Relaxed structures from a DFT study of RhF4 adsorbed on Al/Rh-terminated RhAl(110)

They can include metastable forms and reference structures, such as a clean host or a free molecule. Learned potentials proposed many of the starting structures, and made any amorphous part.

A slab (Al32F4Rh33), relaxed in rev-vdW-DF2 with the first 32 atoms held:
69
Lattice="10.3569 0 0 -3.4523 9.7646 0 0 0 22.5" pbc="T T F"
Rh 0.863 1.221 6
Al 3.452 1.221 6
Rh 6.042 1.221 6
Al 8.631 1.221 6
Al 0 3.662 6
Rh 2.589 3.662 6
Al 5.178 3.662 6
Rh 7.768 3.662 6
Rh -0.863 6.103 6
Al 1.726 6.103 6
Rh 4.315 6.103 6
Al 6.905 6.103 6
Al -1.726 8.544 6
Rh 0.863 8.544 6
Al 3.452 8.544 6
Rh 6.042 8.544 6
Al 0 0 8.114
Rh 2.589 0 8.114
Al 5.178 0 8.114
Rh 7.768 0 8.114
Rh -0.863 2.441 8.114
Al 1.726 2.441 8.114
Rh 4.315 2.441 8.114
Al 6.905 2.441 8.114
Al -1.726 4.882 8.114
Rh 0.863 4.882 8.114
Al 3.452 4.882 8.114
Rh 6.042 4.882 8.114
Rh -2.589 7.324 8.114
Al 0 7.324 8.114
Rh 2.589 7.324 8.114
Al 5.179 7.324 8.114
Rh 0.861 1.222 10.187
Al 3.461 1.209 10.246
Rh 6.035 1.227 10.199
Al 8.639 1.231 10.228
Al -0.007 3.652 10.229
Rh 2.597 3.655 10.199
Al 5.17 3.674 10.247
Rh 7.77 3.66 10.187
Rh -0.871 6.107 10.199
Al 1.702 6.068 10.193
Rh 4.319 6.101 10.173
Al 6.891 6.107 10.246
Al -1.711 8.54 10.246
Rh 0.861 8.546 10.174
Rh 6.05 8.539 10.199
Al 3.478 8.579 10.192
Rh 2.591 7.323 12.067
Rh 7.788 0.027 12.193
Rh 0.845 4.855 12.193
Rh 6.015 4.902 12.242
Rh -0.835 9.746 12.242
Rh -0.862 2.441 12.252
Rh 4.316 2.442 12.254
Rh -2.588 7.323 12.254
Al 1.736 2.422 12.405
Al 6.896 2.461 12.405
Al 8.61 4.885 12.405
Al -3.43 9.762 12.405
Al 3.45 4.896 12.719
Al 0.015 7.325 12.717
Al 5.166 7.323 12.718
Al 1.731 9.752 12.717
F 3.058 5.307 14.469
F 0.532 7.094 14.468
F 4.649 7.559 14.469
F 2.125 9.344 14.468
Rh 2.591 7.326 14.575

A slab (Al32F4Rh33), relaxed in rev-vdW-DF2 with the first 32 atoms held:
69
Lattice="10.3569 0 0 -3.4523 9.7646 0 0 0 22.5" pbc="T T F"
Rh 0.863 1.221 6
Al 3.452 1.221 6
Rh 6.042 1.221 6
Al 8.631 1.221 6
Al 0 3.662 6
Rh 2.589 3.662 6
Al 5.178 3.662 6
Rh 7.768 3.662 6
Rh -0.863 6.103 6
Al 1.726 6.103 6
Rh 4.315 6.103 6
Al 6.905 6.103 6
Al -1.726 8.544 6
Rh 0.863 8.544 6
Al 3.452 8.544 6
Rh 6.042 8.544 6
Al 0 0 8.114
Rh 2.589 0 8.114
Al 5.178 0 8.114
Rh 7.768 0 8.114
Rh -0.863 2.441 8.114
Al 1.726 2.441 8.114
Rh 4.315 2.441 8.114
Al 6.905 2.441 8.114
Al -1.726 4.882 8.114
Rh 0.863 4.882 8.114
Al 3.452 4.882 8.114
Rh 6.042 4.882 8.114
Rh -2.589 7.324 8.114
Al 0 7.324 8.114
Rh 2.589 7.324 8.114
Al 5.179 7.324 8.114
Rh 0.873 1.218 10.213
Al 3.444 1.213 10.235
Rh 6.041 1.21 10.171
Al 8.636 1.201 10.219
Al 0.011 3.696 10.215
Rh 2.582 3.661 10.216
Al 5.189 3.672 10.215
Rh 7.762 3.667 10.162
Rh -0.862 6.102 10.197
Rh 4.307 6.109 10.182
Al -1.743 8.539 10.244
Rh 0.873 8.536 10.181
Al 3.454 8.536 10.229
Rh 6.041 8.545 10.199
Al 1.719 6.099 10.258
Al 6.915 6.103 10.258
Rh -0.877 2.519 12.131
Rh 4.369 2.446 12.203
Rh 6.036 4.887 12.238
Rh 2.595 7.332 12.249
Rh -0.867 9.722 12.221
Rh 4.304 9.758 12.219
Rh 0.832 4.889 12.284
Rh 7.756 7.327 12.277
Al 6.93 2.457 12.365
Al 3.466 4.891 12.384
Al -0.03 7.303 12.405
Al 5.195 7.331 12.424
Al 1.719 9.76 12.388
Al 1.81 2.402 12.537
Al -0.024 0.071 12.794
Al 8.533 4.86 12.873
F 10.066 0.79 14.446
F 1.964 2.241 14.354
Rh 0.075 2.977 14.539
F 8.649 4.144 14.547
F 0.788 4.793 14.603
